Relaxed point defects in Zn2S5Te4Bi6Se2 (P-3m1)

Each is one defect in a periodic cell, named by the atoms that it adds and removes. Nearby atoms may have rearranged, and its site needn't be the most stable one. Unless it was free, the lattice is the bulk crystal's, which may come from another functional.

One Zn vacancy (Bi42S35Se14Te28Zn13), relaxed in r2SCAN+rVV10:
132
Lattice="-10.3333 -3.5796 0 8.2667 -7.1591 0 0 0 36.3583" pbc="T T T"
Zn 1.971 -8.397 0.91
Zn -8.149 -4.716 0.927
Zn 3.978 -4.881 1.196
Zn -4.158 -4.742 1.157
Zn -2.164 -1.264 1.169
S -0.091 -9.526 1.292
S -6.194 -6.03 1.439
S 1.863 -5.95 1.353
S -4.25 -2.399 1.448
S 0.036 -2.297 1.373
S 5.937 -6.101 1.478
S -2.064 -5.733 1.47
Zn -0.078 -4.607 1.783
Te -2.105 -8.328 4.487
Te 2.028 -8.337 4.534
Te -8.286 -4.737 4.539
Te -4.157 -4.743 4.571
Te -0.018 -4.727 4.613
Te 4.099 -4.742 4.564
Te -2.108 -1.177 4.558
Bi -2.097 -10.693 6.339
Bi -0.051 -7.193 6.361
Bi -4.131 -7.143 6.361
Bi 4.088 -7.128 6.374
Bi -6.231 -3.554 6.373
Bi -2.124 -3.524 6.415
Bi 2.077 -3.526 6.408
S -0.038 -9.499 8.155
S -2.1 -5.951 8.179
S 6.162 -5.952 8.168
S -6.228 -5.939 8.172
S 2.037 -5.933 8.164
S -4.152 -2.363 8.169
S -0.028 -2.351 8.183
Bi -0.031 -4.742 9.947
Bi -2.103 -8.325 9.962
Bi 2.035 -8.32 9.972
Bi -4.157 -4.75 9.974
Bi 4.106 -4.752 9.954
Bi -8.297 -4.748 9.969
Bi -2.088 -1.163 9.965
Te -2.094 -10.712 11.797
Te -4.165 -7.137 11.795
Te -0.03 -7.131 11.784
Te 4.103 -7.131 11.792
Te -2.091 -3.557 11.791
Te 2.037 -3.553 11.782
Te -6.227 -3.55 11.794
Se -0.006 -9.536 14.8
Se -6.206 -5.957 14.8
Se -2.072 -5.957 14.8
Se 2.061 -5.956 14.8
Se 6.194 -5.957 14.801
Se -4.138 -2.377 14.8
Se -0.005 -2.377 14.801
Bi -2.071 -8.343 16.363
Bi 2.062 -8.344 16.363
Bi -8.272 -4.764 16.363
Bi -4.138 -4.764 16.363
Bi -0.005 -4.764 16.363
Bi 4.128 -4.764 16.363
Bi -2.072 -1.184 16.363
S -2.07 -10.731 18.165
S -4.137 -7.15 18.164
S -0.004 -7.151 18.165
S 4.129 -7.151 18.165
S -6.203 -3.571 18.165
S -2.071 -3.572 18.166
S 2.063 -3.571 18.165
Bi -0.002 -9.538 19.967
Bi -6.202 -5.959 19.966
Bi -2.069 -5.959 19.967
Bi 2.064 -5.959 19.967
Bi 6.198 -5.959 19.966
Bi -4.136 -2.379 19.968
Bi -0.002 -2.379 19.967
Se -2.069 -8.347 21.529
Se 2.064 -8.345 21.53
Se -8.267 -4.766 21.53
Se -4.135 -4.766 21.53
Se -0.002 -4.766 21.53
Se 4.131 -4.766 21.528
Se -2.068 -1.185 21.53
Te -4.118 -7.17 24.535
Te 0.013 -7.17 24.541
Te 4.156 -7.167 24.534
Te -10.304 -3.591 24.548
Te -6.177 -3.584 24.546
Te -2.046 -3.586 24.532
Te 2.09 -3.592 24.533
Bi 0.02 -9.55 26.388
Bi -6.188 -5.978 26.373
Bi -2.046 -5.985 26.357
Bi 2.097 -5.98 26.368
Bi 6.221 -5.964 26.372
Bi -4.117 -2.396 26.355
Bi 0.026 -2.393 26.353
S -2.045 -8.352 28.129
S -8.243 -4.778 28.148
S 4.148 -4.792 28.136
S 2.1 -8.355 28.162
S -4.141 -4.767 28.179
S 0.019 -4.82 28.183
S -2.011 -1.199 28.183
Bi 2.097 -3.578 29.946
Bi -0.022 -0.034 29.947
Bi -4.099 -7.181 29.962
Bi 4.145 -7.168 29.961
Bi 0.02 -7.118 29.951
Bi -6.147 -3.608 29.956
Bi -2.049 -3.591 29.963
Te 0.011 -9.553 31.792
Te -6.164 -5.988 31.772
Te -2.057 -5.986 31.79
Te 2.093 -5.964 31.765
Te 6.224 -5.98 31.799
Te -4.106 -2.396 31.78
Te 0.023 -2.388 31.762
Zn 0.376 -9.769 34.537
S 0.023 -4.682 34.567
S 2.231 -8.34 34.888
S -8.08 -4.955 34.89
S 4.059 -4.862 34.896
S -2.047 -1.333 34.938
S -4.088 -4.803 34.95
Zn 1.9 -5.85 35.332
Zn -4.096 -2.458 35.331
Zn 0.092 -2.47 35.348
Zn -6.074 -6.123 35.377
Zn 5.709 -6.332 35.585
Zn -1.877 -5.354 35.612
S -1.193 -8.94 35.959
